Relaxed surfaces of ZnTiO3 (R-3)

Miller indices refer to the conventional cell with roughly a = 5.1 Å, c = 14.1 Å. A slab's termination, or an adsorbate's site, needn't be the most stable one. Unless it was free, the lattice is the bulk crystal's, which may come from another functional.

A (11-20) slab (30 O, 10 Ti and 10 Zn atoms), relaxed in r2SCAN+rVV10 with the first 16 atoms held:
50
Lattice="5.4532 0 0 0.7553 7.4018 0 0 0 26.7816" pbc="T T F"
O 5.323 6.753 11.559
O 1.31 4.484 11.712
O 3.01 1.805 11.839
O 5.548 1.895 12.412
O 2.55 6.619 12.538
O 3.99 4.35 12.692
Zn 1.626 1.032 13.391
Ti 4.131 2.622 13.391
Ti 2.078 4.78 13.391
Zn 4.583 6.37 13.391
O 2.219 3.052 14.09
O 3.659 0.783 14.243
O 0.661 5.506 14.37
O 3.199 5.596 14.942
O 4.899 2.918 15.069
O 0.886 0.649 15.223
O 5.382 1.741 7.367
O 2.826 6.644 7.614
O 4.102 4.385 7.685
Zn 1.473 1.001 8.235
Ti 4.264 2.649 8.347
Ti 2.434 4.992 8.394
Zn 4.681 6.445 8.369
O 2.249 2.997 8.747
O 3.687 0.828 9.216
O 0.762 5.581 9.197
O 5.01 2.932 10.036
O 3.226 5.494 10.008
O 0.923 0.651 10.186
Zn 1.585 2.693 10.685
Ti 4.449 1.115 10.87
Zn 4.816 4.702 10.918
Ti 1.734 6.354 10.889
Ti 4.474 1.047 15.893
Zn 1.392 2.7 15.863
Ti 1.759 6.287 15.912
Zn 4.623 4.709 16.097
O 5.286 6.751 16.595
O 1.199 4.47 16.746
O 2.982 1.908 16.774
O 5.447 1.821 17.584
O 2.521 6.574 17.566
O 3.959 4.404 18.035
Zn 1.527 0.957 18.413
Ti 3.775 2.41 18.387
Ti 1.945 4.753 18.434
Zn 4.736 6.4 18.547
O 2.107 3.017 19.096
O 3.383 0.757 19.168
O 0.826 5.661 19.415

A (11-20) slab (42 O, 14 Ti and 14 Zn atoms), relaxed in r2SCAN+rVV10 with the first 24 atoms held:
70
Lattice="5.4532 0 0 0.7553 7.4018 0 0 0 31.8431" pbc="T T F"
Zn 1.626 1.032 13.391
Ti 4.131 2.622 13.391
Ti 2.078 4.78 13.391
Zn 4.583 6.37 13.391
O 2.219 3.052 14.09
O 3.659 0.783 14.243
O 0.661 5.506 14.37
O 3.199 5.596 14.942
O 4.899 2.918 15.069
O 0.886 0.649 15.223
Ti 4.427 1.079 15.922
Zn 1.479 2.669 15.922
Zn 4.73 4.733 15.922
Ti 1.782 6.323 15.922
O 5.323 6.753 16.621
O 1.31 4.484 16.774
O 3.01 1.805 16.901
O 5.548 1.895 17.473
O 2.55 6.619 17.6
O 3.99 4.35 17.753
Zn 1.626 1.032 18.452
Ti 4.131 2.622 18.452
Ti 2.078 4.78 18.452
Zn 4.583 6.37 18.452
O 5.436 1.726 7.37
O 2.906 6.647 7.602
O 4.176 4.383 7.684
Zn 1.536 0.994 8.229
Ti 4.324 2.648 8.345
Ti 2.503 4.995 8.382
Zn 4.752 6.456 8.36
O 2.306 3.001 8.712
O 3.733 0.834 9.218
O 0.834 5.597 9.169
O 5.065 2.933 10.04
O 3.279 5.487 10.007
O 0.965 0.658 10.188
Zn 1.634 2.71 10.635
Ti 4.486 1.119 10.877
Zn 4.842 4.69 10.948
Ti 1.775 6.355 10.872
O 5.378 6.743 11.543
O 1.342 4.465 11.682
O 3.033 1.855 11.796
O 5.539 1.877 12.455
O 2.576 6.624 12.54
O 4.002 4.365 12.725
O 2.207 3.037 19.118
O 3.633 0.778 19.303
O 0.669 5.525 19.388
O 3.176 5.547 20.047
O 4.866 2.937 20.161
O 0.831 0.659 20.3
Zn 1.366 2.712 20.895
Ti 4.433 1.046 20.971
Ti 1.723 6.283 20.966
Zn 4.574 4.692 21.208
O 5.243 6.744 21.656
O 2.929 1.915 21.836
O 1.144 4.469 21.803
O 2.476 6.568 22.625
O 5.374 1.805 22.674
O 3.902 4.401 23.131
Zn 1.456 0.946 23.483
Ti 3.705 2.407 23.461
Ti 1.885 4.754 23.498
Zn 4.673 6.408 23.614
O 3.303 0.754 24.241
O 2.033 3.019 24.159
O 0.772 5.676 24.473
